Relaxed structures from a DFT study of one H2O molecule in amorphous HfO2

They can include metastable forms, forms that only their symmetry keeps from distorting, and reference structures, such as a clean host or a free molecule. Many lattices were held, and may come from another functional. Learned potentials proposed many of the starting structures, and made any amorphous part.

A cell of the film with one added H2O (2 H, 36 Hf and 73 O atoms), relaxed in r2SCAN+rVV10:
111
Lattice="10.5653 0.1429 -0.1577 0.1421 10.8623 -0.1032 -0.16 -0.1012 11.0849" pbc="T T T"
O 1.911 2.604 -0.052
Hf 7.624 8.933 0.026
O 4.547 1.253 0.103
O 4.295 3.824 0.21
Hf 10.595 6.405 0.242
Hf 1.513 9.334 0.322
O 8.492 10.771 0.352
O 6.94 2.357 0.452
O 0.343 0.291 0.669
Hf 5.548 5.904 0.724
O 10.464 4.316 0.981
O 6.149 7.807 1.039
Hf 8.455 3.632 1.207
Hf 2.405 4.129 1.292
O 0.12 8.307 1.323
Hf 4.274 10.554 1.328
H 3.105 6.927 1.366
O 2.567 7.832 1.457
Hf 5.265 2.619 1.632
O 3.746 5.785 1.582
O 6.224 10.282 1.66
O 6.501 4.428 1.938
O 9.212 1.962 2.037
O 9.657 6.322 2.046
O 2.256 10.341 2.021
O 8.203 8.959 2.15
H 2.102 7.794 2.313
Hf 7.869 0.34 2.359
Hf 0.512 0.965 2.548
O 3.822 1.426 2.47
O 1.724 5.535 2.651
O 1.394 2.878 2.818
O 6.567 1.856 3.046
O 4.019 3.772 3.002
O 5.51 6.494 3.024
Hf 9.84 8.039 3.034
Hf 6.305 8.509 3.123
O 4.383 9.245 3.088
O 8.651 4.253 3.164
O 9.832 10.73 3.296
Hf 0.083 4.599 3.456
Hf 3.631 5.692 3.737
O 7.855 7.131 3.818
Hf 6.964 5.216 3.904
O 1.268 8.596 3.998
O 1.666 0.773 4.209
Hf 2.82 9.9 4.195
O 7.265 10.469 4.164
Hf 2.996 2.371 4.265
O 0.1 6.242 4.604
O 4.204 0.577 4.803
O 2.443 4.35 4.94
Hf 6.272 1.478 5.02
O 10.479 3.655 5.076
O 9.602 8.509 5.089
O 6.821 3.523 5.241
O 5.138 5.421 5.204
O 3.115 7.231 5.188
O 6.003 8.074 5.245
Hf 9.147 10.544 5.29
O 8.257 5.441 5.598
O 8.211 1.574 5.734
O 4.633 2.682 5.82
Hf 1.107 7.45 5.789
Hf 7.888 7.47 5.909
Hf 8.775 3.55 6.16
O 2.787 10.118 6.295
O 2.277 2.106 6.382
O -0.07 0.295 6.52
Hf 4.672 7.235 6.603
Hf 1.392 3.906 6.681
O 8.028 9.469 6.68
Hf 3.865 0.891 6.825
O 5.862 0.632 6.935
Hf 5.519 4.235 6.883
O 1.34 5.938 7.233
O 6.429 6.317 7.297
O 0.663 8.69 7.337
O 10.198 3.727 7.602
O 3.996 5.328 7.562
O 8.947 7.026 7.656
O 5.328 8.913 7.702
Hf 1.314 10.69 7.789
O 7.419 3.995 7.939
Hf 6.874 10.204 8.128
O 3.274 7.69 8.183
O 5.055 2.844 8.641
O 2.98 0.689 8.663
O 2.143 3.756 8.695
Hf 10.085 8.247 8.741
O 7.639 1.089 8.887
O 0.252 1.38 9.037
Hf 2.55 5.919 9.004
Hf 7.764 5.986 9.013
O 8.601 9.578 9.22
O 0.52 9.841 9.548
Hf 6.897 2.78 9.575
Hf 4.653 8.33 9.581
O 9.637 5.224 9.712
O 6.521 7.385 9.716
Hf 0.213 3.356 9.79
Hf 3.391 2.296 9.87
Hf 9.387 0.55 10.034
O 1.037 7.377 10.038
O 6.036 9.841 10
O 4.128 6.425 10.256
O 8.996 2.653 10.379
O 8.881 7.383 10.43
O 6.983 4.75 10.558
O 1.567 5.092 10.764
O 3.352 9.413 10.787

A cell of the film with one added H2O (2 H, 36 Hf and 73 O atoms), relaxed in r2SCAN+rVV10:
111
Lattice="10.5653 0.1429 -0.1577 0.1421 10.8623 -0.1032 -0.16 -0.1012 11.0849" pbc="T T T"
H 2.045 1.212 0.009
O 4.71 1.375 0.03
Hf 7.629 8.938 0.024
O 3.61 8.975 0.001
O 4.307 3.909 0.241
Hf 1.565 9.298 0.305
O 8.378 10.827 0.314
Hf 0.078 6.244 0.449
O 6.993 2.411 0.488
O 0.179 0.127 0.782
Hf 5.43 5.902 0.829
O 10.485 4.307 0.956
O 6.214 7.764 1.012
Hf 8.461 3.701 1.21
Hf 2.401 4.181 1.31
Hf 4.26 10.544 1.266
O 0.489 8.096 1.479
Hf 5.28 2.631 1.625
O 3.62 5.955 1.58
O 6.217 10.265 1.663
O 9.214 1.987 2.037
O 6.485 4.445 1.959
O 9.58 6.292 2.025
O 8.289 8.973 2.115
O 2.25 10.213 2.088
Hf 7.864 0.365 2.345
O 3.796 1.423 2.406
Hf 0.474 0.931 2.59
O 1.64 5.551 2.615
O 1.376 2.866 2.807
O 3.964 3.814 2.946
O 5.48 6.507 3.004
Hf 9.88 7.989 3.048
O 4.367 9.19 3.011
O 6.538 1.851 3.052
Hf 6.312 8.52 3.083
O 8.636 4.24 3.193
O 9.8 10.767 3.332
Hf 0.07 4.573 3.474
Hf 3.571 5.775 3.679
O 7.825 7.137 3.81
Hf 6.939 5.232 3.907
O 1.189 8.668 4.124
Hf 2.812 9.851 4.149
O 7.251 10.463 4.149
O 1.68 0.763 4.206
Hf 2.98 2.378 4.226
O 0.087 6.249 4.591
O 4.205 0.552 4.769
O 2.389 4.369 4.886
Hf 6.254 1.479 5.024
O 10.474 3.653 5.091
O 9.546 8.494 5.098
O 6.806 3.532 5.249
O 5.109 5.436 5.158
O 3.08 7.278 5.17
O 5.971 8.08 5.222
Hf 9.104 10.535 5.299
O 8.24 5.455 5.608
O 8.186 1.577 5.736
O 4.613 2.682 5.785
Hf 1.067 7.468 5.813
Hf 7.852 7.487 5.91
Hf 8.763 3.554 6.163
O 2.755 10.129 6.307
O 10.441 0.466 6.385
O 2.265 2.115 6.365
Hf 4.642 7.243 6.576
Hf 1.408 3.927 6.663
O 7.968 9.485 6.676
Hf 3.833 0.875 6.774
Hf 5.513 4.268 6.853
O 5.829 0.653 6.959
O 1.301 5.949 7.256
O 6.374 6.29 7.301
O 0.627 8.712 7.351
O 3.915 5.319 7.454
O 10.22 3.707 7.598
O 8.921 7.059 7.661
O 5.321 8.893 7.693
Hf 1.276 10.698 7.761
O 7.453 4.011 7.935
Hf 6.833 10.203 8.147
O 3.277 7.687 8.206
O 5.11 2.973 8.632
O 3.025 0.754 8.67
O 2.176 3.751 8.681
Hf 10.085 8.223 8.787
O 7.63 1.087 8.898
Hf 2.558 5.922 8.991
Hf 7.788 5.95 9.002
O 0.283 1.363 9.09
O 8.588 9.581 9.213
Hf 6.959 2.8 9.601
Hf 4.724 8.207 9.594
O 0.506 9.825 9.56
O 9.681 5.278 9.675
O 6.642 7.434 9.656
Hf 3.528 2.465 9.825
Hf 0.221 3.376 9.775
O 5.961 9.823 10.019
H 2.717 0.172 10.054
Hf 9.37 0.531 10.052
O 4.259 6.264 10.14
O 1.094 7.386 10.069
O 9.018 2.662 10.362
O 8.991 7.47 10.519
O 7.093 4.748 10.582
O 1.579 5.064 10.724
O 2.333 0.171 10.981
O 1.787 2.521 11.024

A cell of the film with one added H2O (2 H, 36 Hf and 73 O atoms), relaxed in r2SCAN+rVV10:
111
Lattice="10.7145 0.1973 -0.1359 0.1943 10.854 0.1814 -0.1322 0.1813 10.7208" pbc="T T T"
O 6.411 1.942 0.042
Hf 5.833 3.919 -0.009
Hf 9.148 7.833 0.038
Hf 9.776 4.351 0.065
O 10.146 2.368 0.251
O 7.875 4.401 0.392
O 3.746 3.922 0.464
O 5.697 6.007 0.493
O 2.343 8.45 0.455
Hf 6.59 9.384 0.501
O 3.279 10.873 0.738
O 8.556 9.506 0.967
Hf 4.06 7.09 1.349
O 0.178 7.596 1.27
O 0.459 10.632 1.334
O 8.519 1.033 1.515
O 8.619 6.641 1.574
O 1.511 2.179 1.704
O 2.256 6.189 1.732
Hf 2.219 4.119 1.806
O 10.719 4.813 1.832
O 6.369 7.985 1.963
O 6.224 3.794 2.133
O 6.262 10.599 2.109
Hf 1.538 9.082 2.236
Hf 6.85 1.884 2.278
Hf 6.848 5.808 2.297
Hf 10.315 1.631 2.432
O 3.595 8.677 2.558
Hf 4.186 10.715 2.61
O 4.549 1.742 2.723
O 4.674 5.898 2.828
Hf 10.189 6.527 2.919
O 8.673 2.567 3.325
O 2.391 10.692 3.496
O 2.928 3.845 3.669
O 8.316 5.274 3.726
O 0.653 8.016 3.702
Hf 6.839 9.034 3.729
O 10.705 10.918 4.046
O 6.374 6.994 4.1
O 8.9 7.739 4.219
O 8.341 10.294 4.177
O 0.408 2.392 4.312
O 6.447 1.747 4.384
O 5.224 10.033 4.402
O 0.206 5.089 4.474
Hf 4.503 2.504 4.585
Hf 9.453 3.876 4.73
Hf 4.495 6.253 4.776
Hf 10.177 9.126 4.986
Hf 1.455 0.477 5.119
O 5.036 4.292 5.159
Hf 1.757 4.028 5.39
Hf 7.774 0.719 5.462
O 2.687 2.112 5.455
O 2.59 5.87 5.539
O 3.836 7.995 5.588
Hf 7.662 6.696 5.669
O 6.976 8.761 5.835
O 8.773 2.362 6.13
O 8.721 5.111 6.275
O 1.217 9.456 6.259
O 5.903 6.128 6.414
O 0.173 7.23 6.448
O 3.422 10.842 6.45
Hf 4.883 9.456 6.452
O 4.954 2.182 6.747
O 0.177 3.789 6.699
O 9.338 10.173 6.707
H 7.64 3.085 6.826
O 0.587 1.073 6.896
Hf 2.21 7.361 6.954
O 6.767 11 7.126
O 2.922 3.752 7.204
Hf 5.055 4.373 7.252
O 6.995 3.483 7.507
O 8.538 7.385 7.454
Hf 3.063 1.613 7.599
Hf 10.085 5.968 7.598
Hf 10.015 2.512 7.829
O 3.886 5.917 7.916
O 5.902 8.548 7.993
O 3.584 8.571 7.988
Hf 7.768 9.214 7.977
H 7.53 4.07 8.088
Hf 0.358 10.027 8.137
O 1.385 5.893 8.315
Hf 6.075 1.526 8.631
O 8.234 1.748 8.712
O 9.586 4.244 8.747
O 4.386 0.382 8.751
O 1.3 8.41 8.878
O 2.085 10.993 8.935
O 4.63 3.197 9.007
O 6.111 5.215 8.962
O 1.801 2.606 9.148
O 10.465 0.945 9.181
Hf 2.718 4.493 9.216
Hf 5.231 7.016 9.16
O 9.489 9.539 9.272
O 7.146 10.663 9.65
O 9.986 6.565 9.687
Hf 3.202 9.588 9.662
O 7.223 7.994 9.896
O 3.292 6.567 10.121
Hf 8.808 0.601 10.36
Hf 1.27 6.894 10.435
O 1.19 4.769 10.573
O 4.776 8.653 10.563
Hf 1.304 1.325 10.679

A cell of the film with one added H2O (2 H, 36 Hf and 73 O atoms), relaxed in r2SCAN+rVV10:
111
Lattice="10.7145 0.1973 -0.1359 0.1943 10.854 0.1814 -0.1322 0.1813 10.7208" pbc="T T T"
Hf 8.77 0.526 -0.093
Hf 9.208 7.851 0.038
Hf 9.923 4.36 0.101
O 10.088 2.347 0.389
O 5.746 5.931 0.403
O 2.406 8.316 0.366
O 3.907 3.827 0.502
Hf 6.56 9.301 0.462
O 4.606 1.389 0.565
H 4.21 2.342 0.617
O 8.065 4.627 0.582
O 2.859 10.667 0.904
O 8.523 9.507 0.966
O 0.255 7.606 1.225
Hf 4.123 7.089 1.303
O 0.294 10.626 1.306
O 1.561 2.213 1.707
O 2.346 6.155 1.673
O 8.641 6.81 1.684
O 8.504 0.915 1.823
Hf 2.374 4.122 1.819
O 0.112 4.755 1.946
O 6.315 7.936 1.923
O 6.3 3.714 2.026
Hf 1.605 9.155 2.085
O 6.254 10.536 2.107
Hf 6.879 5.841 2.279
Hf 10.33 1.726 2.508
Hf 6.886 1.887 2.526
O 3.666 8.722 2.462
Hf 4.171 10.818 2.526
O 4.719 5.867 2.811
Hf 10.263 6.661 2.91
O 4.636 1.731 2.986
O 8.731 2.855 3.116
O 2.397 10.688 3.537
O 0.61 8.192 3.665
Hf 6.792 9.062 3.739
O 3.04 3.957 3.789
O 8.218 5.395 3.824
O 6.3 7.035 4.124
O 10.65 11.033 4.086
O 8.833 7.862 4.169
O 0.47 2.503 4.284
O 8.194 10.433 4.326
O 5.196 10.046 4.429
O 6.539 1.977 4.522
O 0.16 5.152 4.467
Hf 9.38 3.966 4.689
Hf 4.509 2.595 4.756
Hf 4.472 6.143 4.819
Hf 10.037 9.279 4.935
Hf 1.44 0.462 5.123
O 5.322 4.317 5.259
O 2.677 2.064 5.447
Hf 1.684 3.977 5.437
O 3.737 7.944 5.474
Hf 7.667 6.689 5.614
Hf 7.627 0.808 5.696
O 9.079 2.156 5.686
O 2.581 5.792 5.68
O 6.957 8.714 5.864
O 10.722 7.371 6.254
O 1.053 9.482 6.281
O 8.364 4.893 6.393
Hf 4.83 9.347 6.414
O 10.69 4.116 6.504
O 5.916 6.263 6.507
O 3.333 10.726 6.571
O 4.872 2.23 6.836
Hf 2 7.425 6.811
O 9.212 10.237 6.769
O 0.67 1.192 6.992
O 6.511 10.849 7.178
O 2.507 3.571 7.321
Hf 5.909 4.282 7.31
O 8.497 7.303 7.462
Hf 2.844 1.557 7.628
O 7.5 2.392 7.598
Hf 9.676 2.611 7.56
Hf 10.035 5.908 7.636
O 3.529 8.329 7.923
O 4.293 5.387 8.014
O 5.83 8.539 8.046
Hf 7.719 9.118 7.978
Hf 0.208 10.077 8.185
O 1.423 5.917 8.261
Hf 5.982 1.403 8.587
O 9.676 4.157 8.809
O 1.236 8.417 8.802
O 4.185 0.356 8.881
O 6.663 5.241 8.944
O 9.937 1.146 9.006
O 5.055 3.219 9.052
Hf 5.317 6.865 9.081
Hf 2.898 4.411 9.171
O 9.473 9.436 9.247
O 1.801 10.93 9.161
O 2.307 2.421 9.488
Hf 3.117 9.469 9.522
O 7.21 10.685 9.635
O 10.019 6.511 9.704
O 7.251 7.973 9.9
O 3.361 6.477 10.018
H 4.133 1.206 10.433
O 7.084 2.166 10.422
Hf 1.337 6.802 10.355
O 1.309 4.691 10.546
O 4.746 8.628 10.465
Hf 6.112 4.079 10.648
Hf 1.134 1.322 10.696

A cell of the film with one added H2O (2 H, 36 Hf and 73 O atoms), relaxed in r2SCAN+rVV10:
111
Lattice="10.9357 -0.0286 -0.0295 -0.025 11.1974 -0.152 -0.031 -0.1551 10.9693" pbc="T T T"
Hf 2.221 6.039 -0.042
O 3.482 9.039 -0.014
O 4.353 6.288 0.119
Hf 10.388 8.074 0.108
O 10.315 0.869 0.306
O 7.768 0.687 0.459
Hf 8.131 5.59 0.508
Hf 5.127 8.151 1.048
O 2.196 0.146 1.147
O 9.278 4.028 1.076
O 1.252 7.334 1.134
O 2.84 4.482 1.177
O 4.263 2.412 1.293
Hf 4.873 4.406 1.287
O 5.573 10.281 1.325
Hf 5.997 1.168 1.406
O 6.657 6.782 1.393
Hf 2.021 9.24 1.491
Hf 2.283 2.243 1.599
O 9.53 6.87 1.557
Hf 9.128 10.879 1.587
O 0.545 3.367 1.792
O 10.733 9.31 1.9
O 6.494 3.097 1.956
O 3.467 7.962 2.26
O 8.2 9.335 2.621
O 7.684 0.67 2.882
O 8.106 5.223 2.869
Hf 10.208 4.396 2.966
O 5.133 5.141 3.129
O 5.665 8.403 3.094
O 5.207 0.707 3.319
Hf 6.452 10.229 3.348
O 10.113 0.279 3.45
Hf 9.708 7.999 3.368
O 1.979 1.572 3.491
Hf 6.684 6.645 3.512
O 2.313 9.825 3.464
Hf 7.158 3.608 3.737
O 9.083 3.003 3.871
O 10.678 6.226 3.907
Hf 3.737 8.345 4.299
Hf 0.878 11.002 4.263
O 0.766 4.046 4.461
O 2.788 6.44 4.612
O 8.146 7.454 4.558
O 10.749 9.146 4.689
O 4.139 3.088 4.824
Hf 8.805 1.13 4.888
O 6.879 2.186 5.107
O 6.603 5.024 5.096
O 5.297 7.089 5.09
O 7.261 10.884 5.105
Hf 5.007 1.305 5.162
Hf 4.307 5.171 5.199
O 4.91 10.057 5.177
O 0.222 1.567 5.332
Hf 2.002 2.624 5.293
Hf 1.035 5.805 5.491
O 3.089 0.802 5.758
O 2.733 8.715 5.962
O 9.496 10.941 6.226
O 2.608 4.477 6.268
O 1.088 10.75 6.419
O 9.127 2.323 6.625
O 0.09 7.227 6.589
Hf 6.777 6.366 6.697
Hf 10.644 9.226 6.785
Hf 6.413 10.146 6.79
Hf 3.084 10.381 6.891
O 7.099 8.326 7.032
O 4.901 5.592 7.071
O 5.432 0.905 7.213
O 8.512 5.409 7.211
Hf 10.767 1.194 7.292
O 1.575 2.31 7.407
O 0.405 4.905 7.398
O 4.75 9.638 7.925
H 1.893 7.905 7.99
Hf 8.42 3.47 8.121
O 6.424 3.838 8.1
O 9.481 8.275 8.171
O 1.553 8.8 8.17
Hf 2.084 4.071 8.307
Hf 10.111 6.257 8.269
O 7.463 10.392 8.52
O 10.64 10.85 8.583
Hf 5.567 2.11 8.786
O 6.545 6.592 8.754
O 2.811 11.008 8.929
O 10.003 2.092 9.034
O 4.003 3.408 8.998
O 2.988 5.819 8.969
O 7.54 1.864 9.123
Hf 5.045 5.308 9.136
Hf 7.637 8.369 9.181
H 1.345 8.858 9.171
O 9.316 4.503 9.622
Hf 8.792 0.341 9.754
O 0.455 6.793 9.76
Hf 4.522 10.147 9.865
O 1.078 4.365 10.061
O 8.727 6.888 10.128
O 5.946 8.697 10.233
Hf 1.176 0.067 10.295
O 5.267 0.812 10.345
O 1.53 2.018 10.638
O 0.893 9.324 10.588
O 6.264 4.467 10.729
O 8.934 9.5 10.661
Hf 10.625 3.069 10.779

A cell of the film with one added H2O (2 H, 36 Hf and 73 O atoms), relaxed in r2SCAN+rVV10:
111
Lattice="10.9357 -0.0286 -0.0295 -0.025 11.1974 -0.152 -0.031 -0.1551 10.9693" pbc="T T T"
Hf 2.099 6.008 -0.034
O 3.486 8.951 0.005
Hf 10.436 8.167 0.11
O 4.279 6.206 0.178
O 10.283 0.785 0.289
O 7.685 0.654 0.469
O 8.387 3.388 0.468
Hf 8.473 5.68 0.563
O 10.34 5.004 1.038
Hf 5.117 8.044 1.025
O 2.264 0.117 1.111
H 7.622 3.142 1.21
O 2.683 4.411 1.244
O 1.232 7.365 1.178
Hf 4.72 4.349 1.275
O 6.637 6.547 1.263
Hf 5.883 1.081 1.427
O 4.198 2.364 1.448
O 5.511 10.249 1.371
Hf 2.049 9.237 1.525
Hf 2.207 2.131 1.634
O 9.317 7.237 1.58
Hf 9.098 10.899 1.607
O 0.293 2.929 1.883
O 6.515 3.053 1.905
O 10.773 9.399 1.956
O 3.499 7.965 2.306
O 8.235 5.122 2.728
O 8.211 9.413 2.732
O 7.631 0.684 2.89
Hf 10.34 4.358 3.007
O 5.759 8.329 3.022
O 5.214 5.051 3.135
O 5.187 0.699 3.385
Hf 6.741 6.591 3.445
Hf 9.706 8.055 3.398
Hf 6.422 10.21 3.373
O 10.085 0.325 3.456
O 1.992 1.497 3.538
O 2.319 9.806 3.523
Hf 7.156 3.618 3.732
O 9.071 2.996 3.846
O 10.697 6.261 3.91
Hf 0.853 11.01 4.246
Hf 3.75 8.339 4.343
O 0.878 4.08 4.414
O 8.16 7.408 4.539
O 2.815 6.461 4.591
O 10.721 9.201 4.715
O 4.165 3.091 4.849
Hf 8.78 1.156 4.869
O 5.337 7.061 5.032
O 6.898 2.245 5.116
O 6.709 5.051 5.071
O 7.191 10.957 5.125
Hf 5.064 1.326 5.232
Hf 4.319 5.173 5.171
O 4.913 10.011 5.195
O 0.241 1.556 5.345
Hf 2.039 2.618 5.306
Hf 1.057 5.891 5.495
O 3.135 0.838 5.794
O 2.764 8.681 6.056
O 2.596 4.523 6.216
O 9.445 10.973 6.204
O 1.106 10.703 6.47
O 9.131 2.336 6.618
Hf 6.778 6.36 6.712
O 0.215 7.356 6.655
Hf 10.537 9.309 6.76
Hf 6.439 10.18 6.837
Hf 3.156 10.395 6.843
O 4.889 5.62 7.034
O 7.079 8.317 7.066
O 8.551 5.481 7.206
O 5.492 0.916 7.281
Hf 10.754 1.215 7.303
O 0.364 4.949 7.307
O 1.533 2.323 7.38
O 4.785 9.648 7.935
O 6.473 3.863 7.987
Hf 8.447 3.54 8.072
Hf 2.044 4.104 8.223
O 9.46 8.308 8.156
Hf 10.159 6.328 8.268
O 3.925 3.361 8.539
O 7.495 10.398 8.54
O 10.6 10.83 8.552
O 6.522 6.533 8.818
Hf 5.544 2.22 8.888
O 2.715 10.796 8.864
O 2.97 5.779 9.016
O 10.009 2.11 9.052
Hf 4.96 5.258 9.083
Hf 7.628 8.355 9.209
O 7.559 1.991 9.256
O 9.324 4.561 9.595
Hf 8.777 0.364 9.789
O 0.484 6.807 9.781
Hf 4.462 10.098 9.868
O 1.083 4.308 9.985
O 8.809 6.932 10.091
Hf 1.134 0.013 10.263
O 5.941 8.7 10.261
O 5.148 0.784 10.356
O 5.608 3.839 10.461
H 7.918 2.845 10.618
O 0.908 9.353 10.649
O 1.48 1.98 10.655
O 8.91 9.509 10.68
Hf 10.643 3.101 10.839

A cell of the film with one added H2O (2 H, 36 Hf and 73 O atoms), relaxed in r2SCAN+rVV10:
111
Lattice="10.7295 0.3546 -0.2047 0.3523 11.1842 -0.2628 -0.1963 -0.2633 11.0769" pbc="T T T"
O 8.014 9.125 -0.285
O 10.354 8.047 -0.03
O 10.285 11.034 0.026
O 3.866 4.526 0.311
O 1.247 2.183 0.396
O 3.195 9.644 0.461
H 4.186 9.808 0.511
O 5.699 10.016 0.546
Hf 0.753 6.071 0.701
O 9.118 3.665 0.882
Hf 1.721 11.173 0.949
O 5.069 6.683 1.024
Hf 6.539 8.148 0.983
O 7.486 5.64 1.06
Hf 5.155 0.878 1.205
Hf 8.996 1.611 1.192
O 2.511 7.064 1.232
Hf 5.658 4.627 1.419
Hf 9.771 9.472 1.363
Hf 2.817 2.974 1.495
O 7.026 1.632 1.677
O 1.563 4.539 1.739
O 3.088 0.87 1.796
O 4.838 2.789 1.943
O 1.047 9.614 2.045
O 8.167 8.351 2.147
O 10.257 6.078 2.172
O 9.095 11.12 2.391
O 0.139 1.124 2.468
Hf 8.754 4.7 2.668
O 5.611 8.471 2.725
Hf 3.988 7.178 2.803
O 6.825 4.071 3.092
O 4.622 5.235 3.098
O 5.458 0.314 3.223
O 8.788 2.577 3.201
O 10.296 8.73 3.251
O 3.384 9.133 3.449
O 2.395 3.168 3.561
Hf 6.741 2.007 3.723
Hf 1.059 4.872 3.709
Hf 9.915 0.991 3.945
O 2.108 6.71 3.901
Hf 1.479 8.833 3.926
O 7.816 6.2 4.14
Hf 8.572 8.146 4.13
Hf 5.164 9.969 4.175
O 10.044 4.666 4.292
O 1.06 10.661 4.702
O 5.332 3.042 4.772
Hf 5.943 5.152 4.846
O 4.677 6.971 4.785
O 6.966 9.232 4.869
O 8.085 1.065 5.146
Hf 3.405 3.243 5.274
O 10.001 7.144 5.284
O 10.564 2.073 5.581
O 1.964 4.689 5.571
O 5.62 0.342 5.727
O 7.846 3.788 5.696
O 9.345 9.515 5.709
Hf 3.017 6.456 5.936
O 1.835 8.282 5.946
Hf 8.922 5.564 6.002
O 3.899 10.082 5.957
Hf 7.771 10.738 6.098
O 2.914 1.566 6.151
O 4.391 4.861 6.22
O 6.939 6.06 6.577
Hf 1.191 0.512 6.662
Hf 9.034 2.613 6.835
Hf 10.698 8.38 6.808
O 10.129 4.3 7.101
O 4.148 7.521 7.337
Hf 4.418 0.378 7.37
O 1.455 6.448 7.493
O 0.906 9.962 7.48
O 8.497 0.793 7.725
O 9.671 6.756 7.753
Hf 2.936 9.149 7.769
O 6.703 11.001 7.861
O 2.519 0.329 8.225
O 5.091 2.216 8.193
Hf 5.876 6.766 8.166
O 7.17 8.373 8.25
O 0.089 1.366 8.358
Hf 0.691 4.959 8.533
O 8.018 3.326 8.565
O 9.766 9.245 8.558
O 4.561 10.006 8.562
O 2.186 3.428 8.765
Hf 10.296 11.158 8.981
Hf 6.916 1.632 9.122
O 4.509 5.47 9.138
Hf 8.836 7.611 9.442
Hf 4.215 3.517 9.532
O 7.419 6.109 9.511
O 2.577 8.178 9.46
Hf 1.734 1.58 9.65
Hf 6.229 9.692 9.575
O 10 5.287 10.01
O 5.319 7.806 10.027
O 1.428 10.865 9.978
O 1.72 5.673 10.1
O 8.604 1.35 10.217
Hf 8.107 4.397 10.344
O 5.985 0.483 10.49
O 6.173 3.391 10.477
Hf 3.448 6.673 10.52
O 3.561 1.81 10.588
H 2.772 9.034 10.591

A cell of the film with one added H2O (2 H, 36 Hf and 73 O atoms), relaxed in r2SCAN+rVV10:
111
Lattice="10.7295 0.3546 -0.2047 0.3523 11.1842 -0.2628 -0.1963 -0.2633 11.0769" pbc="T T T"
O 8.027 9.146 -0.288
O 10.355 8.064 -0.045
O 10.251 11.041 0.028
O 3.899 4.509 0.334
O 1.245 2.19 0.44
O 5.646 10.02 0.473
Hf 0.805 6.141 0.705
O 9.184 3.664 0.887
O 5.114 6.681 1.041
Hf 6.49 8.226 0.972
Hf 1.585 11.19 0.951
Hf 5.172 0.855 1.112
O 7.515 5.58 1.06
Hf 8.98 1.624 1.181
O 2.574 7.18 1.233
Hf 9.73 9.466 1.335
Hf 5.682 4.602 1.421
Hf 2.834 3.011 1.459
O 7.022 1.713 1.582
O 3.085 0.713 1.684
O 1.657 4.617 1.714
O 1.121 9.526 1.941
O 4.814 2.734 1.999
O 8.145 8.337 2.129
O 10.289 6.073 2.153
O 9.063 11.133 2.344
O 0.127 1.091 2.495
Hf 8.768 4.702 2.66
O 5.578 8.53 2.722
Hf 4.025 7.163 2.821
O 5.603 0.273 3.121
H 3.217 0.712 3.102
O 6.839 4.067 3.099
O 4.631 5.204 3.095
O 8.796 2.558 3.199
O 10.247 8.825 3.248
O 2.335 3.128 3.518
O 3.362 9.088 3.482
Hf 6.735 2.002 3.649
Hf 1.077 4.847 3.69
O 2.113 6.681 3.879
Hf 1.458 8.77 3.917
Hf 9.86 0.943 3.979
O 3.274 0.602 4.13
O 7.81 6.199 4.137
Hf 8.518 8.165 4.12
Hf 5.089 10.085 4.105
O 10.052 4.671 4.285
H 2.392 0.238 4.359
O 1.135 10.671 4.611
O 5.356 2.988 4.78
O 4.68 6.925 4.803
O 6.93 9.259 4.843
Hf 5.94 5.111 4.857
O 8.013 1.028 5.097
Hf 3.402 3.163 5.235
O 9.971 7.168 5.262
O 1.978 4.66 5.54
O 10.574 1.961 5.609
O 7.898 3.774 5.712
O 9.328 9.543 5.704
O 5.51 0.273 5.767
Hf 3.01 6.423 5.935
O 1.785 8.244 5.916
Hf 8.934 5.559 5.992
O 3.548 10.281 6.036
Hf 7.728 10.733 6.084
O 4.37 4.796 6.193
O 2.847 1.771 6.483
O 6.936 6.031 6.574
Hf 1.281 0.419 6.698
Hf 10.674 8.381 6.788
Hf 9.101 2.624 6.856
O 10.187 4.314 7.092
O 4.125 7.501 7.344
Hf 4.373 0.398 7.436
O 1.476 6.48 7.528
O 0.9 9.934 7.507
O 8.507 0.805 7.7
O 9.678 6.755 7.744
Hf 2.912 9.104 7.863
O 6.717 11.035 7.856
O 5.097 2.228 8.223
Hf 5.889 6.757 8.164
O 7.194 8.364 8.229
O 2.519 0.258 8.391
O 0.111 1.351 8.378
O 4.64 9.918 8.44
O 8.062 3.34 8.571
Hf 0.705 4.981 8.57
O 9.752 9.248 8.552
O 2.168 3.46 8.867
Hf 10.284 11.16 8.961
Hf 6.937 1.659 9.091
O 4.52 5.48 9.138
Hf 8.836 7.61 9.431
Hf 4.22 3.541 9.538
O 7.447 6.093 9.495
Hf 6.249 9.692 9.549
O 2.662 8.32 9.645
Hf 1.722 1.591 9.675
O 10.041 5.308 10.028
O 5.383 7.784 10.011
O 1.39 10.868 10.025
O 1.757 5.746 10.112
O 8.611 1.359 10.206
O 5.998 0.483 10.443
Hf 8.138 4.397 10.358
O 6.19 3.399 10.474
Hf 3.479 6.766 10.522
O 3.571 1.815 10.624
